Relaxed structures from a DFT study of interstitial H in amorphous Ga-Zn oxide (Ga:Zn = 1:2)

They can include metastable forms and reference structures, such as a clean host or a free molecule. Learned potentials proposed many of the starting structures, and made any amorphous part.

A periodic cell (Ga24HO84Zn48, charge +1), relaxed in r2SCAN:
157
Lattice="12.67 0 0 0 12.67 0 0 0 12.67" pbc="T T T"
Ga 0.521 9.181 0.04
O 8.62 9.952 0.07
Zn 3.499 10.692 0.119
O 6.533 11.601 0.119
O 6.678 7.888 0.353
O 11.815 10.332 0.594
Zn 5.627 0.514 0.782
Zn 7.153 6.116 0.918
O 3.705 12.488 0.903
Zn 10.193 9.322 1.022
Zn 6.843 9.853 0.953
O 11.891 0.998 1.089
Zn 8.86 3.82 1.097
Ga 10.056 0.705 1.193
Zn 1.053 6.113 1.247
Ga 10.323 6.296 1.305
O 1.347 8.06 1.354
Zn 4.345 5.664 1.527
O 8.918 2.046 1.698
Zn 12.102 11.785 1.902
O 8.76 5.615 2.094
O 3.16 10.216 2.059
O 2.63 5.409 2.204
O 11.958 5.887 2.183
O 6.162 1.044 2.533
O 5.925 6.092 2.544
O 10.219 12.082 2.513
Zn 2.509 12.186 2.48
O 10.383 8.039 2.57
Ga 2.294 8.789 2.778
O 6.185 9.773 2.773
Zn 4.728 10.92 3.02
Ga 7.708 1.807 3.095
O 0.805 11.726 3.172
Zn 5.744 7.876 3.315
Zn 12.137 7.614 3.438
Zn 7.445 5.204 3.503
Ga 2.72 4.489 3.738
Zn 12.015 4.595 3.658
O 3.769 8.081 3.703
Zn 4.853 1.538 3.847
O 7.168 3.357 3.911
O 3.906 12.381 3.892
O 3.547 2.898 4.019
Zn 9.229 8.02 4.032
O 0.852 8.89 3.953
Ga 10.032 12.077 4.349
O 8.632 0.925 4.427
O 1.031 3.972 4.414
O 10.5 3.861 4.504
Zn 7.076 10.16 4.481
O 7.39 8.145 4.579
Ga 0.321 10.595 4.567
O 11.175 10.544 4.789
O 12.146 6.349 5.018
O 8.689 10.95 5.058
Zn 10.111 2.186 5.231
Zn 2.141 2.496 5.336
O 2.99 5.595 5.262
H 0.052 0.976 5.378
O 8.129 5.601 5.351
Ga 3.633 7.38 5.383
O 11.006 0.526 5.567
O 1.023 1.014 5.551
Zn 10.066 5.291 5.659
O 5.588 1.155 5.782
Zn 7.449 3.727 5.799
Zn 1.031 5.422 5.808
O 5.358 6.785 5.781
O 9.951 8.115 5.837
O 5.732 10.706 5.764
Zn 4.402 12.104 5.755
Zn 7.559 0.86 6.067
Ga 7.158 7.046 6.106
O 1.221 10.927 6.141
Ga 9.746 9.917 6.175
Zn 11.663 7.482 6.531
Zn 4.622 5.116 6.564
O 8.744 2.559 6.715
O 2.62 8.039 6.706
O 5.906 3.752 6.949
O 3.121 2.82 7.006
Ga 1.505 12.573 6.954
Ga 4.819 2.125 7.166
O 3.32 12.625 7.266
O 10.665 5.809 7.43
Zn 1.659 9.541 7.381
O 8.055 9.58 7.414
Ga 6.632 10.786 7.354
Zn 11.172 12.501 7.382
O 10.615 10.643 7.632
O 7.571 12.388 7.592
O 0.942 5.158 7.746
O 0.031 8.418 7.825
O 7.491 6.706 7.879
Zn 2.159 6.845 8.121
O 3.696 5.594 8.15
O 0.247 0.169 8.264
O 11.425 3.112 8.344
Ga 9.636 2.658 8.351
Zn 2.537 3.963 8.402
Ga 11.917 4.869 8.464
Zn 9.332 6.569 8.567
O 5.45 10.66 8.732
O 10.027 0.866 8.79
O 5.591 1.938 8.839
Zn 6.677 3.596 8.822
Ga 11.541 9.485 8.759
Zn 3.772 11.638 8.906
O 2.278 10.331 9.091
Ga 8.619 9.471 9.161
Ga 8.466 12.625 9.17
O 10.114 8.329 9.281
Zn 12.179 1.501 9.511
O 8.52 3.544 9.485
Ga 6.799 6.664 9.627
O 5.904 4.917 10.007
Ga 4.063 5.737 10.004
O 2.466 7.113 10.05
O 5.13 7.345 10.04
O 11.784 5.689 10.11
Zn 5.518 9.41 10.117
O 8.873 11.045 10.086
O 7.331 8.661 10.177
Zn 0.996 11.3 10.23
O 2.988 4.187 10.26
O 11.963 10.33 10.257
Ga 5.624 0.986 10.409
O 8.503 6.352 10.39
Zn 2.67 8.993 10.536
O 4.072 12.653 10.528
O 7.367 0.407 10.582
Zn 0.924 6.412 10.895
Zn 10.898 7.365 10.91
O 12.408 2.714 11.038
O 0.023 0.077 11.073
Zn 8.704 4.59 11.136
Zn 11.15 11.504 11.519
O 12.605 7.88 11.613
Zn 11.77 4.378 11.681
O 4.337 9.328 11.67
Zn 1.995 3.668 11.752
Zn 5.644 3.944 11.804
Zn 8.262 8.132 11.831
Ga 8.116 11.642 11.825
O 1.783 10.229 11.872
Zn 3.342 0.976 12.011
O 5.25 2.007 11.977
Zn 5.007 7.541 12.072
Ga 0.219 1.433 12.297
O 0.856 5.093 12.325
O 4.531 5.645 12.312
O 9.691 12.55 12.264
O 7.357 4.433 12.616
O 10.181 4.741 12.637
O 9.976 7.548 12.632
O 1.926 2.013 12.66

A periodic cell (Ga24HO84Zn48, charge +1), relaxed in HSE06:
157
Lattice="12.67 0 0 0 12.67 0 0 0 12.67" pbc="T T T"
Ga 0.521 9.171 0.051
O 8.63 9.95 0.071
Zn 3.493 10.68 0.12
O 6.554 11.6 0.131
O 6.688 7.881 0.351
O 11.824 10.324 0.605
Zn 5.638 0.513 0.78
Zn 7.151 6.107 0.924
O 3.713 12.477 0.898
Zn 10.201 9.309 1.021
Zn 6.866 9.851 0.964
O 11.893 0.998 1.078
Zn 8.866 3.816 1.08
Ga 10.061 0.71 1.194
Zn 1.055 6.099 1.255
Ga 10.321 6.287 1.3
O 1.347 8.051 1.359
Zn 4.349 5.648 1.544
O 8.929 2.049 1.704
Zn 12.102 11.794 1.907
O 8.762 5.606 2.086
O 3.155 10.208 2.06
O 2.632 5.378 2.204
O 11.953 5.879 2.18
O 6.166 1.075 2.521
O 10.227 12.099 2.519
Zn 2.52 12.186 2.491
O 5.93 6.093 2.55
O 10.377 8.031 2.573
Ga 2.286 8.789 2.78
O 6.193 9.769 2.779
Zn 4.721 10.898 3.014
Ga 7.714 1.81 3.094
O 0.811 11.717 3.167
Zn 5.743 7.874 3.326
Zn 12.131 7.608 3.438
Zn 7.457 5.199 3.501
Ga 2.708 4.472 3.741
Zn 12.011 4.586 3.657
O 3.76 8.079 3.704
Zn 4.856 1.535 3.844
O 7.179 3.356 3.911
O 0.845 8.895 3.944
O 3.923 12.373 3.888
O 3.533 2.886 4.015
Zn 9.234 8.035 4.046
Ga 10.036 12.077 4.348
O 8.623 0.921 4.426
O 1.027 3.966 4.421
O 10.505 3.86 4.515
Zn 7.072 10.154 4.498
O 7.388 8.142 4.588
Ga 0.319 10.597 4.564
O 11.178 10.552 4.788
O 12.146 6.352 5.021
O 8.699 10.943 5.045
Zn 10.099 2.182 5.228
Zn 2.136 2.487 5.344
O 2.986 5.592 5.25
H 0.049 0.968 5.377
O 8.127 5.603 5.354
Ga 3.623 7.375 5.378
O 1.017 1.002 5.542
O 11.003 0.528 5.56
Zn 10.066 5.288 5.664
O 5.583 1.164 5.786
Zn 7.448 3.728 5.797
Zn 1.026 5.418 5.805
O 5.348 6.791 5.778
O 9.955 8.133 5.843
O 5.737 10.715 5.774
Zn 4.404 12.11 5.757
Zn 7.555 0.856 6.071
Ga 7.148 7.039 6.101
O 1.208 10.922 6.14
Ga 9.748 9.93 6.178
Zn 11.659 7.486 6.533
Zn 4.617 5.12 6.555
O 8.742 2.562 6.715
O 2.612 8.029 6.7
O 5.904 3.759 6.944
Ga 1.494 12.566 6.947
O 3.122 2.812 7.013
Ga 4.826 2.14 7.165
O 3.302 12.607 7.259
O 10.662 5.814 7.434
Zn 1.655 9.537 7.378
O 8.057 9.599 7.423
Ga 6.627 10.789 7.363
Zn 11.163 12.514 7.38
O 10.611 10.653 7.631
O 7.562 12.39 7.601
O 0.935 5.156 7.745
O 0.016 8.438 7.824
O 7.484 6.728 7.872
O 3.698 5.587 8.145
Zn 2.17 6.836 8.121
O 0.239 0.193 8.244
O 11.411 3.124 8.348
Ga 9.63 2.659 8.351
Zn 2.534 3.964 8.403
Ga 11.912 4.874 8.462
Zn 9.326 6.595 8.556
O 5.442 10.652 8.728
O 10.009 0.872 8.788
O 5.593 1.943 8.834
Zn 6.674 3.599 8.822
Ga 11.53 9.499 8.757
Zn 3.767 11.638 8.904
O 2.276 10.326 9.094
Ga 8.615 9.479 9.164
Ga 8.455 12.629 9.175
O 10.11 8.343 9.286
Zn 12.179 1.504 9.509
O 8.516 3.542 9.48
Ga 6.801 6.667 9.62
O 5.906 4.924 10.003
Ga 4.07 5.734 9.99
O 2.471 7.105 10.047
O 5.135 7.338 10.037
O 11.79 5.69 10.106
Zn 5.524 9.407 10.115
O 8.853 11.051 10.087
O 7.333 8.659 10.174
O 2.998 4.192 10.262
O 11.95 10.338 10.254
Zn 0.994 11.275 10.252
Ga 5.621 0.993 10.404
O 8.5 6.356 10.378
O 4.07 0.002 10.514
Zn 2.675 8.987 10.533
O 7.36 0.408 10.583
Zn 0.922 6.419 10.893
Zn 10.905 7.367 10.91
O 12.391 2.705 11.041
O 0.039 0.076 11.078
Zn 8.7 4.598 11.128
Zn 11.168 11.514 11.536
O 12.61 7.887 11.609
Zn 11.779 4.38 11.675
O 4.337 9.32 11.663
Zn 2.011 3.683 11.761
Zn 5.647 3.951 11.806
Zn 8.265 8.137 11.832
Ga 8.124 11.644 11.829
O 1.781 10.21 11.88
Zn 3.358 0.981 12.023
O 5.253 2.008 11.972
Zn 5.023 7.537 12.063
Ga 0.223 1.437 12.291
O 0.861 5.098 12.32
O 4.549 5.644 12.335
O 9.692 12.55 12.273
O 1.926 2.018 12.644
O 7.363 4.429 12.608
O 10.187 4.74 12.63
O 9.979 7.538 12.632

A periodic cell (Ga24O84Zn48), relaxed in r2SCAN:
156
Lattice="12.67 0 0 0 12.67 0 0 0 12.67" pbc="T T T"
O 1.996 1.927 0.001
Ga 0.514 9.123 0.07
O 8.672 9.92 0.051
Zn 3.415 10.648 0.115
O 6.718 11.654 0.131
O 6.699 7.922 0.37
O 11.812 10.305 0.563
Zn 5.822 0.581 0.702
O 4.063 12.328 0.834
Zn 7.151 6.134 0.91
Zn 10.213 9.268 1.015
Zn 6.895 9.916 0.987
O 11.945 0.929 1.099
Zn 8.839 3.802 1.081
Ga 10.092 0.672 1.19
Zn 1.032 6.06 1.253
Ga 10.31 6.248 1.296
Zn 4.331 5.696 1.502
O 1.162 8.014 1.474
O 8.952 2.026 1.672
Zn 12.111 11.723 1.904
O 3.028 10.12 1.963
O 8.742 5.583 2.075
O 2.632 5.411 2.198
O 11.93 5.788 2.179
O 6.171 1.135 2.498
O 5.896 6.174 2.519
Zn 4.456 11.283 2.542
O 10.207 12.037 2.501
O 10.379 7.989 2.556
O 5.985 9.953 2.692
Ga 2.213 8.806 2.836
Ga 7.732 1.847 3.08
Zn 5.646 8.025 3.198
O 0.668 11.447 3.268
Zn 12.136 7.515 3.387
Zn 7.385 5.273 3.494
Zn 12.024 4.493 3.653
O 3.712 8.062 3.709
Zn 4.894 1.642 3.83
Ga 2.749 4.574 3.781
O 7.198 3.404 3.887
O 3.883 12.525 3.921
Zn 2.008 12.577 3.856
Zn 9.206 8.082 4.01
O 3.662 3.048 4.096
O 0.812 8.74 4.092
Ga 9.92 12.003 4.329
O 8.606 0.915 4.388
O 1.066 3.998 4.427
Zn 6.891 10.237 4.38
O 10.517 3.779 4.519
O 7.333 8.195 4.482
Ga 0.116 10.39 4.676
O 10.977 10.356 4.766
O 12.039 6.291 5.023
O 8.547 10.918 5.029
Zn 10.194 2.091 5.233
O 1.313 0.951 5.306
O 8.151 5.642 5.309
O 2.956 5.666 5.315
Zn 2.226 2.558 5.397
Ga 3.652 7.43 5.41
O 10.86 0.364 5.582
Zn 10.095 5.294 5.595
O 5.626 1.193 5.774
Zn 7.522 3.755 5.774
Zn 0.988 5.448 5.81
O 5.373 6.823 5.808
O 5.679 10.694 5.805
Zn 4.448 12.147 5.753
O 9.801 8.057 5.877
Zn 7.596 0.871 6.056
Ga 7.19 7.11 6.054
Ga 9.598 9.887 6.182
O 1.068 10.922 6.162
Zn 11.569 7.485 6.505
Zn 4.675 5.176 6.605
O 8.778 2.553 6.7
O 2.708 8.106 6.78
Ga 1.482 12.637 6.836
O 5.971 3.803 6.932
O 3.181 2.839 7.065
Ga 4.896 2.191 7.151
O 3.289 12.541 7.241
O 10.655 5.777 7.424
Zn 1.662 9.574 7.378
O 8.006 9.56 7.426
Ga 6.614 10.8 7.355
Zn 11.185 12.453 7.37
O 10.551 10.605 7.611
O 7.602 12.376 7.565
O 0.953 5.171 7.751
O 7.482 6.715 7.845
O 0.008 8.411 7.751
Zn 2.185 6.85 8.114
O 0.252 0.254 8.166
O 3.714 5.597 8.178
Ga 9.67 2.651 8.335
O 11.458 3.11 8.365
Zn 2.553 3.98 8.43
Ga 11.924 4.873 8.458
Zn 9.312 6.548 8.533
Ga 11.526 9.464 8.706
O 10.053 0.866 8.787
O 5.672 1.962 8.809
Zn 6.735 3.629 8.809
O 5.48 10.713 8.77
Zn 3.764 11.652 8.895
O 2.303 10.3 9.097
Ga 8.489 12.628 9.141
Ga 8.628 9.461 9.156
O 10.115 8.304 9.266
Zn 12.229 1.502 9.495
O 8.572 3.572 9.464
Ga 6.797 6.68 9.597
O 5.921 4.928 9.992
Ga 4.069 5.743 10.04
O 5.136 7.356 10.028
O 11.792 5.654 10.122
O 2.462 7.076 10.06
Zn 5.52 9.429 10.115
O 8.911 11.043 10.056
O 7.335 8.669 10.176
O 11.974 10.318 10.189
Zn 1.026 11.245 10.225
O 3.001 4.18 10.288
Ga 5.658 0.995 10.371
O 8.498 6.358 10.37
O 4.087 0.039 10.48
Zn 2.684 8.951 10.52
O 7.408 0.421 10.551
Zn 0.929 6.364 10.91
Zn 10.901 7.336 10.892
O 0.075 0.042 11.041
O 12.496 2.673 11.064
Zn 8.728 4.605 11.126
Zn 11.21 11.465 11.504
O 12.607 7.842 11.609
O 4.329 9.32 11.645
Zn 1.997 3.581 11.743
Zn 11.787 4.323 11.683
Zn 5.665 3.955 11.773
Zn 8.269 8.126 11.827
O 1.75 10.152 11.849
Ga 8.22 11.631 11.787
O 5.324 2.027 11.944
Zn 3.449 0.878 12.111
Zn 5.044 7.572 12.069
O 9.778 12.553 12.232
Ga 0.288 1.355 12.306
O 0.877 5.036 12.332
O 4.548 5.673 12.285
O 7.363 4.454 12.598
O 10.187 4.695 12.616
O 9.981 7.496 12.618

A periodic cell (Ga24O84Zn48), relaxed in HSE06:
156
Lattice="12.67 0 0 0 12.67 0 0 0 12.67" pbc="T T T"
Ga 0.515 9.116 0.074
O 8.678 9.923 0.06
Zn 3.421 10.626 0.116
O 6.733 11.655 0.136
O 6.705 7.914 0.365
O 11.822 10.297 0.575
Zn 5.829 0.576 0.705
O 4.072 12.313 0.824
Zn 7.148 6.125 0.914
Zn 10.22 9.259 1.016
Zn 6.903 9.92 0.994
O 11.948 0.934 1.092
Zn 8.845 3.797 1.062
Ga 10.098 0.68 1.196
Zn 1.032 6.05 1.261
Ga 10.306 6.242 1.292
Zn 4.336 5.673 1.514
O 1.172 8.006 1.466
O 8.96 2.029 1.681
Zn 12.114 11.731 1.908
O 3.04 10.099 1.96
O 8.744 5.575 2.066
O 2.633 5.386 2.197
O 11.923 5.787 2.177
O 6.173 1.156 2.492
O 5.9 6.171 2.522
Zn 4.446 11.276 2.542
O 10.22 12.054 2.508
O 10.365 7.987 2.562
O 5.992 9.949 2.697
Ga 2.21 8.798 2.831
Ga 7.734 1.847 3.082
Zn 5.641 8.023 3.202
O 0.681 11.451 3.262
Zn 12.121 7.515 3.391
Zn 7.398 5.265 3.489
Zn 12.019 4.485 3.647
O 3.702 8.052 3.71
Zn 4.888 1.632 3.828
Ga 2.734 4.557 3.777
O 7.206 3.402 3.887
O 3.878 12.518 3.921
Zn 2 12.603 3.854
Zn 9.203 8.107 4.026
O 3.643 3.032 4.081
O 0.803 8.749 4.071
Ga 9.927 12.002 4.33
O 8.594 0.908 4.389
O 1.059 3.992 4.428
Zn 6.886 10.23 4.396
O 10.521 3.783 4.527
O 7.325 8.19 4.495
Ga 0.127 10.399 4.668
O 10.993 10.371 4.775
O 12.04 6.296 5.027
O 8.563 10.899 5.01
Zn 10.175 2.094 5.231
O 1.314 0.955 5.314
O 8.149 5.643 5.311
O 2.949 5.654 5.302
Zn 2.226 2.559 5.409
Ga 3.641 7.416 5.405
O 10.851 0.371 5.576
Zn 10.099 5.299 5.596
O 5.62 1.198 5.778
Zn 7.518 3.758 5.772
Zn 0.982 5.44 5.806
O 5.358 6.814 5.806
O 5.688 10.707 5.816
Zn 4.445 12.15 5.753
O 9.814 8.078 5.88
Ga 7.169 7.095 6.045
Zn 7.591 0.869 6.062
Ga 9.605 9.9 6.191
O 1.077 10.922 6.154
Zn 11.573 7.491 6.508
Zn 4.662 5.163 6.596
O 8.773 2.558 6.702
O 2.688 8.089 6.765
Ga 1.48 12.633 6.835
O 5.968 3.802 6.93
O 3.188 2.84 7.07
Ga 4.9 2.194 7.154
O 3.281 12.535 7.239
O 10.655 5.784 7.426
Zn 1.661 9.571 7.375
O 8.017 9.584 7.437
Ga 6.615 10.805 7.365
Zn 11.179 12.468 7.366
O 10.554 10.618 7.614
O 7.597 12.38 7.574
O 0.945 5.167 7.748
O 7.475 6.739 7.835
O 12.667 8.433 7.753
Zn 2.196 6.842 8.116
O 0.247 0.273 8.151
O 3.714 5.59 8.175
Ga 9.663 2.651 8.336
O 11.443 3.121 8.372
Zn 2.55 3.98 8.434
Ga 11.918 4.877 8.456
Zn 9.307 6.579 8.514
Ga 11.518 9.479 8.71
O 10.039 0.871 8.787
O 5.67 1.961 8.809
Zn 6.73 3.624 8.81
O 5.473 10.703 8.765
Zn 3.763 11.652 8.895
O 2.3 10.299 9.097
Ga 8.482 12.632 9.148
Ga 8.628 9.47 9.163
O 10.113 8.318 9.272
Zn 12.227 1.504 9.495
O 8.564 3.559 9.464
Ga 6.802 6.677 9.589
O 5.922 4.93 9.987
Ga 4.075 5.738 10.029
O 5.144 7.345 10.024
O 11.798 5.654 10.117
O 2.469 7.072 10.058
Zn 5.531 9.422 10.111
O 8.897 11.049 10.062
O 7.341 8.665 10.174
O 11.963 10.325 10.193
Zn 1.023 11.225 10.245
O 3.007 4.184 10.29
Ga 5.655 0.999 10.371
O 8.499 6.358 10.35
O 4.083 0.054 10.471
Zn 2.689 8.95 10.515
O 7.401 0.42 10.552
Zn 0.929 6.373 10.91
Zn 10.905 7.332 10.893
O 0.085 0.042 11.047
O 12.495 2.669 11.066
Zn 8.722 4.611 11.115
Zn 11.224 11.473 11.523
O 12.609 7.848 11.605
O 4.332 9.309 11.633
Zn 2.002 3.591 11.75
Zn 11.795 4.326 11.676
Zn 5.667 3.958 11.776
Zn 8.269 8.138 11.832
Ga 8.228 11.634 11.794
O 5.326 2.025 11.943
O 1.751 10.139 11.854
Zn 3.462 0.881 12.12
Zn 5.057 7.564 12.058
O 9.778 12.554 12.245
Ga 0.294 1.358 12.303
O 0.879 5.042 12.329
O 4.562 5.668 12.302
O 7.368 4.45 12.591
O 10.192 4.694 12.608
O 9.981 7.489 12.618
O 1.999 1.929 12.662

A periodic cell (Ga24HO84Zn48, charge +1), relaxed in r2SCAN:
157
Lattice="12.67 0 0 0 12.67 0 0 0 12.67" pbc="T T T"
O 1.993 1.917 0.004
O 8.692 9.906 0.011
Ga 0.542 9.139 0.06
Zn 3.414 10.68 0.176
O 6.726 11.65 0.159
O 6.718 7.906 0.364
O 11.832 10.294 0.583
Zn 5.869 0.63 0.66
Zn 7.168 6.124 0.919
O 4.084 12.358 0.863
Zn 10.22 9.259 0.998
Zn 6.944 9.876 0.961
O 11.919 0.935 1.093
Zn 8.851 3.801 1.084
Ga 10.069 0.678 1.179
Zn 1.07 6.093 1.245
Ga 10.33 6.248 1.292
O 1.362 8.046 1.384
Zn 4.345 5.683 1.518
O 8.922 2.021 1.67
Zn 12.054 11.719 1.894
O 8.764 5.581 2.085
O 2.642 5.399 2.204
O 11.965 5.843 2.181
O 2.911 10.397 2.167
O 6.184 1.041 2.522
O 5.915 6.159 2.53
Zn 4.746 11.359 2.487
O 10.158 12.041 2.494
O 10.376 8.003 2.555
O 6.054 9.93 2.686
Ga 2.251 8.833 2.821
Ga 7.728 1.819 3.09
Zn 5.696 7.997 3.227
Zn 2.273 12.028 3.237
Zn 12.112 7.541 3.424
O 0.489 11.708 3.395
Zn 7.407 5.243 3.491
Zn 12.024 4.547 3.659
O 3.736 8.093 3.675
Zn 4.895 1.64 3.823
Ga 2.738 4.543 3.772
O 7.165 3.374 3.883
O 3.933 12.499 3.891
Zn 9.212 8.079 4.01
O 0.783 8.835 3.992
O 3.606 2.985 4.082
Ga 9.943 12.029 4.331
O 8.633 0.934 4.42
O 1.052 3.983 4.439
Zn 6.922 10.237 4.411
O 10.517 3.816 4.515
O 7.348 8.207 4.497
Ga 0.101 10.442 4.687
O 10.965 10.388 4.786
O 12.075 6.322 5.034
O 8.552 10.977 5.069
H 0.195 0.897 5.189
Zn 10.151 2.132 5.231
O 8.129 5.633 5.317
O 2.977 5.655 5.284
O 1.145 0.947 5.426
Zn 2.176 2.527 5.364
Ga 3.645 7.432 5.376
O 10.996 0.436 5.521
Zn 10.068 5.29 5.624
Zn 4.436 12.128 5.733
O 5.606 1.184 5.768
Zn 7.488 3.746 5.773
Zn 1.011 5.458 5.812
O 5.37 6.856 5.792
O 5.674 10.681 5.807
O 9.803 8.068 5.875
Zn 7.569 0.857 6.062
Ga 7.191 7.115 6.064
Ga 9.587 9.897 6.194
O 1.069 10.883 6.186
Zn 11.559 7.481 6.528
Zn 4.683 5.21 6.592
O 8.765 2.563 6.698
O 2.644 8.067 6.724
O 5.933 3.801 6.92
Ga 1.479 12.546 6.921
O 3.121 2.772 7.048
Ga 4.864 2.191 7.136
O 3.281 12.529 7.226
O 10.644 5.779 7.434
Zn 1.646 9.528 7.412
O 7.999 9.559 7.429
Ga 6.593 10.788 7.369
Zn 11.148 12.482 7.36
O 10.547 10.631 7.611
O 7.562 12.377 7.576
O 0.949 5.164 7.745
O 12.655 8.414 7.777
O 7.473 6.713 7.852
Zn 2.18 6.837 8.11
O 0.222 0.216 8.2
O 3.706 5.585 8.165
Ga 9.655 2.664 8.338
O 11.447 3.11 8.372
Zn 2.553 3.959 8.41
Ga 11.924 4.873 8.462
Zn 9.305 6.549 8.555
Ga 11.508 9.487 8.717
O 10.027 0.868 8.76
O 5.642 1.971 8.798
Zn 6.71 3.637 8.803
O 5.458 10.688 8.785
Zn 3.763 11.645 8.9
O 2.295 10.301 9.108
Ga 8.47 12.63 9.14
Ga 8.609 9.46 9.165
O 10.103 8.313 9.275
Zn 12.223 1.51 9.506
O 8.549 3.581 9.461
Ga 6.777 6.692 9.601
O 5.903 4.937 9.988
Ga 4.054 5.744 10.03
O 2.463 7.097 10.047
O 8.903 11.048 10.048
O 11.8 5.664 10.122
O 5.115 7.365 10.051
O 7.315 8.672 10.181
Zn 5.508 9.442 10.171
O 11.978 10.296 10.223
Zn 1.018 11.255 10.236
O 2.976 4.19 10.274
Ga 5.648 1.002 10.354
O 8.476 6.365 10.383
O 4.084 0.035 10.487
O 7.39 0.417 10.554
Zn 2.696 8.963 10.551
Zn 0.95 6.357 10.91
Zn 10.94 7.361 10.888
O 0.057 0.048 11.044
O 12.509 2.685 11.066
Zn 8.725 4.607 11.127
Zn 11.193 11.473 11.495
O 12.64 7.839 11.63
Zn 1.986 3.576 11.739
Zn 11.795 4.336 11.686
O 4.327 9.322 11.727
Zn 5.666 3.972 11.777
Zn 8.288 8.086 11.805
Ga 8.212 11.623 11.782
O 5.328 2.031 11.94
O 1.779 10.202 11.876
Zn 3.454 0.894 12.104
Zn 5.045 7.551 12.089
O 9.765 12.553 12.223
Ga 0.276 1.361 12.311
O 0.884 5.042 12.341
O 4.547 5.658 12.302
O 7.369 4.448 12.604
O 10.195 4.695 12.623
O 10.006 7.492 12.612

A periodic cell (Ga24HO84Zn48, charge +1), relaxed in HSE06:
157
Lattice="12.67 0 0 0 12.67 0 0 0 12.67" pbc="T T T"
O 1.996 1.919 0
O 8.699 9.906 0.014
Ga 0.543 9.136 0.067
Zn 3.424 10.663 0.167
O 6.736 11.643 0.165
O 6.726 7.897 0.355
O 11.84 10.289 0.597
Zn 5.874 0.622 0.664
Zn 7.162 6.115 0.922
O 4.085 12.345 0.863
Zn 10.227 9.248 0.997
Zn 6.956 9.868 0.962
O 11.918 0.943 1.085
Zn 8.855 3.799 1.067
Ga 10.071 0.688 1.185
Zn 1.071 6.082 1.253
Ga 10.326 6.242 1.288
O 1.36 8.041 1.387
Zn 4.348 5.663 1.531
O 8.931 2.028 1.681
Zn 12.049 11.733 1.902
O 8.765 5.575 2.074
O 2.643 5.376 2.205
O 11.959 5.842 2.178
O 2.931 10.372 2.156
O 6.19 1.065 2.514
O 5.92 6.158 2.533
Zn 4.756 11.341 2.488
O 10.167 12.063 2.504
O 10.366 7.999 2.562
O 6.07 9.92 2.69
Ga 2.247 8.826 2.82
Ga 7.732 1.823 3.093
Zn 5.692 7.992 3.237
Zn 2.296 12.021 3.174
Zn 12.104 7.543 3.426
O 0.517 11.699 3.376
Zn 7.421 5.238 3.487
Zn 12.018 4.537 3.65
O 3.727 8.085 3.678
Zn 4.888 1.626 3.82
Ga 2.723 4.523 3.769
O 7.176 3.376 3.885
O 3.941 12.483 3.885
Zn 9.213 8.093 4.028
O 0.78 8.844 3.981
O 3.583 2.964 4.065
Ga 9.951 12.035 4.338
O 8.625 0.931 4.423
O 1.043 3.977 4.437
Zn 6.926 10.227 4.428
O 10.52 3.821 4.522
O 7.343 8.202 4.512
Ga 0.115 10.456 4.679
O 10.983 10.411 4.793
O 12.074 6.326 5.036
O 8.569 10.966 5.057
H 0.16 0.91 5.228
Zn 10.133 2.137 5.231
O 2.969 5.642 5.271
O 8.13 5.637 5.319
O 1.111 0.954 5.447
Zn 2.168 2.514 5.365
Ga 3.633 7.416 5.372
O 10.993 0.449 5.522
Zn 10.076 5.298 5.624
Zn 4.431 12.127 5.732
O 5.598 1.187 5.771
Zn 7.486 3.751 5.773
Zn 1.002 5.445 5.808
O 5.355 6.845 5.788
O 5.684 10.693 5.816
O 9.822 8.093 5.879
Zn 7.561 0.858 6.068
Ga 7.17 7.1 6.058
Ga 9.598 9.912 6.2
O 1.075 10.884 6.181
Zn 11.567 7.488 6.532
Zn 4.665 5.193 6.579
O 8.761 2.568 6.702
O 2.631 8.051 6.715
O 5.93 3.799 6.917
Ga 1.471 12.543 6.92
O 3.126 2.775 7.043
Ga 4.864 2.193 7.136
O 3.269 12.525 7.221
O 10.645 5.787 7.438
Zn 1.646 9.525 7.406
O 8.01 9.583 7.438
Ga 6.596 10.794 7.377
Zn 11.144 12.497 7.365
O 10.55 10.643 7.615
O 7.557 12.382 7.586
O 0.941 5.16 7.743
O 7.467 6.736 7.844
O 12.645 8.435 7.782
Zn 2.189 6.827 8.111
O 0.22 0.227 8.197
O 3.707 5.575 8.16
Ga 9.647 2.665 8.342
O 11.433 3.12 8.385
Zn 2.549 3.957 8.411
Ga 11.918 4.878 8.462
Zn 9.3 6.58 8.54
Ga 11.502 9.502 8.721
O 10.011 0.875 8.763
O 5.636 1.97 8.797
Zn 6.702 3.631 8.804
O 5.452 10.683 8.777
Zn 3.76 11.646 8.899
O 2.292 10.302 9.108
Ga 8.46 12.635 9.148
Ga 8.608 9.47 9.169
O 10.102 8.329 9.282
Zn 12.226 1.514 9.509
O 8.541 3.571 9.461
Ga 6.781 6.689 9.593
O 5.904 4.939 9.984
Ga 4.061 5.737 10.015
O 2.47 7.09 10.045
O 5.122 7.354 10.041
O 11.806 5.667 10.119
O 8.886 11.055 10.054
O 7.32 8.669 10.175
Zn 5.515 9.432 10.157
O 11.965 10.308 10.224
O 2.986 4.189 10.275
Zn 1.012 11.241 10.251
Ga 5.643 1.005 10.353
O 8.475 6.368 10.369
O 4.078 0.049 10.479
Zn 2.694 8.962 10.544
O 7.379 0.416 10.557
Zn 0.95 6.367 10.911
Zn 10.948 7.362 10.89
O 0.064 0.052 11.054
O 12.518 2.686 11.07
Zn 8.717 4.613 11.118
Zn 11.206 11.484 11.515
O 12.646 7.852 11.623
Zn 1.984 3.583 11.738
Zn 11.804 4.341 11.681
O 4.327 9.31 11.709
Zn 5.665 3.974 11.779
Zn 8.29 8.092 11.803
Ga 8.217 11.623 11.79
O 5.329 2.027 11.94
O 1.778 10.192 11.882
Zn 3.469 0.902 12.114
Zn 5.058 7.544 12.073
O 9.761 12.553 12.238
Ga 0.283 1.366 12.312
O 0.888 5.05 12.337
O 4.564 5.655 12.32
O 7.372 4.442 12.596
O 10.2 4.694 12.616
O 10.01 7.486 12.612
